Relaxed structures from a DFT study of S substituting for Co at the coincidence interface of Si-terminated CoSi2(111) with β-Si3N4(0001)

They can include metastable forms and reference structures, such as a clean host or a free molecule. Learned potentials proposed many of the starting structures, and made any amorphous part.

A periodic cell (Co19N32SSi64), relaxed in r2SCAN with the first 26 atoms held:
116
Lattice="7.5171 0 0 -3.7586 6.51 0 3.7586 -2.17 27.2728" pbc="T T T"
Si 3.755 2.171 0.519
Si 0.167 2.176 0.615
Si -1.964 5.275 0.615
Si 1.785 5.571 0.615
Si 9.728 -1.459 23.218
Si 5.142 -1.187 23.218
Si 7.67 2.648 23.218
N -0.004 4.341 23.22
N 2.367 0.247 23.263
N 6.115 1.931 23.263
N 2.783 4.335 23.263
N 8.937 -1.884 24.659
N 5.17 -0.29 24.659
N 8.434 2.176 24.659
Si 2.268 1.125 24.775
Si 5.404 1.406 24.775
N 3.755 2.171 24.774
Si 3.593 3.982 24.775
Si 9.295 -1.256 26.278
Si 5.535 -0.913 26.278
Si 7.711 2.172 26.278
Si 3.755 2.171 26.638
Co 7.246 -2.151 27.038
Co 9.51 0.845 27.038
Co 5.784 1.308 27.038
Co -0.004 4.341 27.212
Si 3.698 0.012 2.102
Si 5.646 3.201 2.103
Si 1.912 3.292 2.104
Si 7.51 -0.002 2.191
Co 0.045 2.182 2.867
Co 3.755 2.169 2.855
Co -1.9 5.375 2.868
Co 1.837 5.461 2.869
Si 1.892 1.062 3.635
Si 5.647 1.111 3.634
Si 3.726 4.338 3.635
Si -0.005 4.34 3.658
Si -0.006 2.173 5.168
Si 3.753 2.167 5.157
Si -1.881 5.421 5.169
Si 1.87 5.42 5.169
Co 1.875 1.093 5.919
Co 5.622 1.079 5.918
Co 3.759 4.33 5.919
Co -0.006 4.337 5.968
Si 3.74 -0.002 6.704
Si 7.509 -0.002 6.674
Si 5.636 3.241 6.704
Si 1.878 3.261 6.706
Si 5.637 1.042 8.176
Si 1.84 1.106 8.177
Si -0.001 4.34 8.245
Si 3.795 4.362 8.178
Co 7.516 0 8.989
Co 3.683 0.021 9.054
Co 5.656 3.179 9.056
Co 1.933 3.31 9.055
Si 3.757 2.17 9.526
Si 0.083 2.13 9.749
Si -1.957 5.373 9.747
Si 1.872 5.519 9.748
Si 3.595 -0.142 11.234
Si 5.843 3.187 11.235
Si 1.838 3.47 11.235
Si 7.517 0.002 11.259
Co 5.516 -0.848 12.157
Co 0.265 2.16 12.158
Co 5.496 5.204 12.156
S 3.768 2.172 12.479
Si 0 4.342 12.601
Si 1.85 0.826 12.944
Si 5.882 1.189 12.948
Si 3.549 4.496 12.944
Si 5.238 -1.122 14.435
Si 0.167 2.538 14.436
Si 5.871 5.1 14.435
N -0.001 4.342 14.454
N 2.316 0.289 14.552
N 6.113 1.862 14.555
N 2.849 4.363 14.551
N 5.133 -0.243 15.94
N 0.98 2.187 15.94
N 5.161 4.57 15.939
Si 2.37 1.192 15.99
Si 5.301 1.458 15.991
N 3.758 2.172 15.967
Si 3.604 3.864 15.989
Si 5.134 -1.156 17.406
N 2.353 0.227 17.422
N 6.143 1.927 17.423
Si 0.188 2.642 17.407
N -0.002 4.341 17.39
N 2.776 4.36 17.422
Si 5.95 5.028 17.406
N 5.153 -0.217 18.86
Si 2.383 1.146 18.887
Si 5.331 1.494 18.887
N 0.991 2.156 18.861
N 3.757 2.171 18.88
Si 3.556 3.873 18.887
N 5.126 4.574 18.86
Si 9.699 -1.492 20.321
Si 5.129 -1.145 20.321
N 2.36 0.219 20.34
N 6.144 1.938 20.34
Si 7.715 2.64 20.322
N -0.003 4.341 20.307
N 2.763 4.356 20.34
N 5.157 -0.225 21.777
Si 2.377 1.158 21.804
Si 5.322 1.484 21.804
N 0.979 2.155 21.777
N 3.755 2.171 21.805
Si 3.567 3.871 21.804
N 5.129 4.583 21.776

A periodic cell (Co19N32SSi64), relaxed in r2SCAN with the first 26 atoms held:
116
Lattice="7.5171 0 0 -3.7586 6.51 0 3.7586 -2.17 27.2728" pbc="T T T"
Si 3.755 2.171 0.519
Si 0.167 2.176 0.615
Si -1.964 5.275 0.615
Si 1.785 5.571 0.615
Si 9.728 -1.459 23.218
Si 5.142 -1.187 23.218
Si 7.67 2.648 23.218
N -0.004 4.341 23.22
N 2.367 0.247 23.263
N 6.115 1.931 23.263
N 2.783 4.335 23.263
N 8.937 -1.884 24.659
N 5.17 -0.29 24.659
N 8.434 2.176 24.659
Si 2.268 1.125 24.775
Si 5.404 1.406 24.775
N 3.755 2.171 24.774
Si 3.593 3.982 24.775
Si 9.295 -1.256 26.278
Si 5.535 -0.913 26.278
Si 7.711 2.172 26.278
Si 3.755 2.171 26.638
Co 7.246 -2.151 27.038
Co 9.51 0.845 27.038
Co 5.784 1.308 27.038
Co -0.004 4.341 27.212
Si 3.69 -0.045 2.095
Si 5.637 3.142 2.09
Si 1.916 3.229 2.096
Si 7.501 -0.071 2.187
Co 0.04 2.106 2.851
Co 3.747 2.102 2.856
Co -1.914 5.311 2.857
Co 1.832 5.395 2.859
Si 1.882 0.984 3.63
Si 5.634 1.038 3.627
Si -0.017 4.265 3.604
Si 3.716 4.263 3.627
Si -0.015 2.029 5.15
Si -1.908 5.282 5.148
Si 3.735 2.033 5.153
Si 1.855 5.299 5.154
Co 1.855 0.93 5.911
Co 5.616 0.949 5.912
Co -0.024 4.2 5.883
Co 3.731 4.202 5.91
Si 1.851 3.102 6.641
Si 5.614 3.112 6.647
Si 3.732 -0.147 6.663
Si 7.49 -0.146 6.694
Si 1.838 0.881 8.188
Si 5.604 0.901 8.182
Si -0.036 4.134 8.153
Si 3.761 4.141 8.182
Co 1.85 3.048 8.936
Co 3.711 -0.223 8.985
Co 7.467 -0.197 9.037
Co 5.647 3.051 8.96
Si 1.839 5.2 9.493
Si -0.025 1.977 9.737
Si 3.765 1.982 9.661
Si -1.938 5.192 9.733
Si 1.919 2.848 11.14
Si 3.493 -0.06 11.191
Si 5.625 2.981 11.212
Si 7.677 -0.05 11.284
S 1.787 5.22 11.811
Co 3.75 1.992 11.985
Co 5.514 5.155 12.123
Co 0.117 2.005 12.187
Si -0.124 4.141 12.519
Si 1.995 0.9 12.945
Si 3.764 3.998 12.964
Si 5.561 1.279 13.207
N 0.121 4.494 14.299
N 2.88 4.515 14.447
Si -1.603 5.156 14.419
Si 5.315 -0.851 14.469
Si 0.177 2.595 14.451
N 2.312 0.332 14.579
N 6.073 2.145 14.676
Si 3.589 3.983 15.936
N 5.178 4.64 15.929
N 5.179 -0.107 16.026
Si 2.368 1.259 15.995
N 0.98 2.261 15.955
N 3.728 2.28 15.97
Si 5.292 1.615 16.073
Si 5.148 -1.072 17.437
N 2.359 0.294 17.427
Si 0.198 2.723 17.426
N 0.013 4.423 17.381
N 2.787 4.442 17.406
Si 5.954 5.094 17.399
N 6.145 2.037 17.497
N 5.16 -0.16 18.9
Si 2.388 1.198 18.895
Si 5.334 1.551 18.928
N 1.001 2.215 18.874
N 3.76 2.223 18.891
Si 3.562 3.926 18.868
N 5.131 4.629 18.853
Si 9.7 -1.457 20.318
Si 5.134 -1.115 20.333
N 2.362 0.253 20.34
Si 7.721 2.676 20.335
N -0.001 4.375 20.313
N 2.768 4.387 20.335
N 6.151 1.976 20.375
N 5.156 -0.21 21.792
Si 2.38 1.173 21.809
Si 5.319 1.497 21.814
N 0.987 2.174 21.784
N 3.756 2.186 21.812
Si 3.569 3.887 21.795
N 5.129 4.603 21.773

A slab (Co19N32SSi64), relaxed in r2SCAN with the first 26 atoms held:
116
Lattice="7.5171 0 0 -3.7586 6.51 0 0 0 38.84" pbc="T T F"
Si 0.153 2.648 15.513
N -0.004 4.341 15.516
Si -1.548 5.051 15.513
Si 1.383 5.323 15.513
N 2.367 0.247 15.559
N 6.115 1.93 15.559
N 2.783 4.335 15.559
N 0.917 2.176 16.954
N -2.339 4.626 16.954
N 1.41 6.22 16.954
Si 2.268 1.125 17.071
Si 5.404 1.406 17.071
N 3.755 2.171 17.07
Si 3.593 3.981 17.071
Si 0.194 2.171 18.574
Si -1.982 5.254 18.574
Si 1.775 5.597 18.574
Si 3.755 2.171 18.934
Co 1.993 0.845 19.334
Co 5.784 1.308 19.334
Co 3.487 4.359 19.334
Co -0.004 4.341 19.508
Si 7.513 0.001 20.088
Si 3.926 0.006 20.184
Si 1.795 3.105 20.184
Si 5.544 3.401 20.184
N -0.004 4.34 6.498
N 2.316 0.265 6.726
N 6.125 1.878 6.726
N 2.823 4.369 6.726
Si -0.029 2.67 6.979
Si -1.438 5.198 6.979
Si 1.456 5.154 6.979
Si 2.369 1.163 8.146
Si 5.32 1.474 8.146
Si 3.575 3.875 8.146
N 3.755 2.171 8.189
N 1.012 2.252 8.246
N -2.321 4.505 8.246
N 1.297 6.265 8.246
N 2.315 0.241 9.674
N 6.146 1.889 9.674
Si 0.178 2.627 9.725
N -0.004 4.341 9.68
N 2.804 4.382 9.674
Si -1.579 5.04 9.725
Si 1.389 5.355 9.725
Si 2.382 1.146 11.145
Si 5.329 1.494 11.145
N 3.755 2.171 11.149
Si 3.554 3.872 11.145
N 0.991 2.161 11.165
N -2.389 4.569 11.165
N 1.386 6.292 11.165
N 2.361 0.224 12.62
N 6.138 1.937 12.619
Si 0.192 2.638 12.619
N -0.004 4.341 12.609
N 2.766 4.352 12.619
Si -1.576 5.023 12.619
Si 1.374 5.361 12.619
Si 2.377 1.156 14.087
Si 5.322 1.484 14.087
N 0.976 2.151 14.075
N 3.755 2.171 14.099
Si 3.566 3.872 14.087
N -2.39 4.587 14.075
N 1.402 6.284 14.074
Si 1.888 1.034 21.675
Si 5.675 1.135 21.672
Si 3.698 4.363 21.673
Si -0.004 4.348 21.767
Co 3.809 0.017 22.447
Co 7.511 0.005 22.444
Co 1.856 3.207 22.444
Co 5.598 3.304 22.446
Si -0.038 2.171 23.221
Si 3.755 2.175 23.229
Si 1.893 5.4 23.222
Si -1.869 5.459 23.222
Si -0.005 0.011 24.756
Si 3.764 0.014 24.759
Si 1.872 3.254 24.758
Si 5.625 3.273 24.759
Co -0.013 2.179 25.507
Co 3.754 2.182 25.536
Co -1.881 5.446 25.508
Co 1.88 5.429 25.506
Si 1.868 1.1 26.303
Si 5.636 1.091 26.302
Si -0.005 4.352 26.281
Si 3.758 4.358 26.301
Si -0.007 2.188 27.802
Si 3.754 2.191 27.836
Si 1.88 5.446 27.802
Si -1.884 5.45 27.804
Co 1.864 1.101 28.611
Co 5.641 1.097 28.611
Co -0.004 4.358 28.574
Co 3.758 4.367 28.608
Si -0.004 0.015 29.429
Si 3.753 0.008 29.383
Si -1.876 3.275 29.382
Si 1.869 3.278 29.382
Si 1.898 1.122 30.871
Si 5.613 1.12 30.871
Si 3.756 4.341 30.872
Si -0.003 4.363 30.873
Co 3.754 0.019 31.71
Co -1.878 3.28 31.709
Co 1.873 3.281 31.709
Si -0.003 2.128 32.364
Si 3.756 2.192 32.356
Si -1.946 5.483 32.358
Si 1.937 5.483 32.359
S -0.003 0.025 33.495
